Relaxed structures: C2/m Pt3Si(11-1) on Fm-3m Pd(111)

1 cell of Pt3Si(11-1) on 4 of Pd(111), with [1-10] along [10-1]; the film is strained by +0.6% and −2.1% in the plane and +1.1% along its normal. The learned potential PET-MAD placed the film on the substrate, for up to three pairs of terminations. DFT then relaxed up to 6 Å on each side of the interface, with the rest of the substrate held and the rest of the film rigid, and the same atoms of each slab alone.

The strained slab of C2/m Pt3Si(11-1) alone (18 Pt and 6 Si atoms), relaxed in r2SCAN+rVV10:
24
Lattice="5.5115 0 0 -2.7557 4.7731 0 0 0 25.6" pbc="T T F"
Pt 0.515 3.298 7.045
Si 2.809 3.324 7.086
Pt 1.151 0.649 7.245
Pt 3.89 1.236 7.347
Pt -1.306 3.463 9.141
Si -0.064 1.41 9.223
Pt 1.39 4.081 9.532
Pt 2.327 1.454 9.774
Pt 0.354 0.279 11.383
Si -0.027 4.548 11.489
Pt -1.258 2.481 11.63
Pt 1.567 2.758 12.146
Pt 3.834 0.523 13.455
Pt 1.136 0.76 13.943
Si 2.654 3.48 14.126
Pt -0.48 2.976 14.174
Pt 3.069 1.802 15.817
Pt 1.236 3.946 16.037
Si -0.086 1.909 16.39
Pt -1.583 4.652 16.458
Pt 1.455 2.096 18.276
Pt -1.322 2.662 18.339
Si 2.545 0 18.503
Pt 4.836 0.002 18.527

The interface (24 Pd, 18 Pt and 6 Si atoms), relaxed in r2SCAN+rVV10:
48
Lattice="5.5115 0 0 -2.7557 4.7731 0 0 0 38.4" pbc="T T F"
Pd 1.381 0.795 6.763
Pd 4.136 0.795 6.763
Pd 0.003 3.182 6.763
Pd 2.758 3.182 6.763
Pd 0.001 1.588 9.018
Pd 2.757 1.588 9.018
Pd -1.377 3.974 9.018
Pd 1.379 3.974 9.018
Pd 0 0 11.246
Pd 2.756 0 11.246
Pd -1.378 2.387 11.246
Pd 1.378 2.387 11.246
Pd 1.374 0.803 13.482
Pd 4.125 0.8 13.483
Pd -0.004 3.187 13.475
Pd 2.752 3.184 13.494
Pd -0.005 1.607 15.721
Pd -1.375 3.973 15.719
Pd 1.369 3.985 15.72
Pd 2.754 1.6 15.754
Pd 0.056 0 17.912
Pd 1.355 2.446 18.015
Pd -0.03 4.763 17.982
Pd 4.11 2.364 18.072
Si 2.698 3.169 19.933
Pt 4.26 0.483 20.136
Pt 1.417 1.089 20.343
Pt -0.418 3.275 20.511
Si -0.063 1.536 22.21
Pt 3.114 2.087 22.221
Pt 1.374 4.202 22.539
Pt -1.304 4.533 22.943
Pt 1.016 2.181 24.27
Si 2.613 0.37 24.912
Pt 3.852 2.481 24.854
Pt 2.226 4.725 25.017
Pt 0.178 3.53 26.695
Si 2.549 3.114 26.8
Pt 1.322 1.009 26.858
Pt 4.158 1.303 27.489
Pt -1.881 3.77 28.754
Pt 0.915 4.074 29.26
Pt 1.999 1.513 29.417
Si -0.35 1.952 29.581
Pt 0.12 0.179 31.237
Si 2.533 0.186 31.416
Pt 3.718 2.287 31.444
Pt 0.912 2.927 31.673

The strained slab of C2/m Pt3Si(11-1) alone (18 Pt and 6 Si atoms), relaxed in r2SCAN+rVV10:
24
Lattice="5.5115 0 0 -2.7557 4.7731 0 0 0 25.6" pbc="T T F"
Pt 4.311 0.573 6.997
Pt 1.484 1.211 7.219
Si 2.657 3.295 7.248
Pt -0.454 3.312 7.433
Si 0.034 1.531 9.082
Pt 3.206 1.947 9.263
Pt 1.493 4.143 9.387
Pt -1.223 4.482 9.903
Pt 1.03 2.181 11.188
Si 2.632 0.375 11.848
Pt 3.88 2.478 11.83
Pt 2.245 4.73 11.952
Pt 0.197 3.535 13.631
Si 2.568 3.119 13.735
Pt 1.341 1.014 13.794
Pt 4.177 1.308 14.425
Pt -1.862 3.775 15.69
Pt 0.934 4.079 16.195
Pt 2.018 1.518 16.352
Si -0.332 1.957 16.517
Pt 0.139 0.184 18.173
Si 2.552 0.191 18.352
Pt 3.736 2.291 18.379
Pt 0.931 2.932 18.608
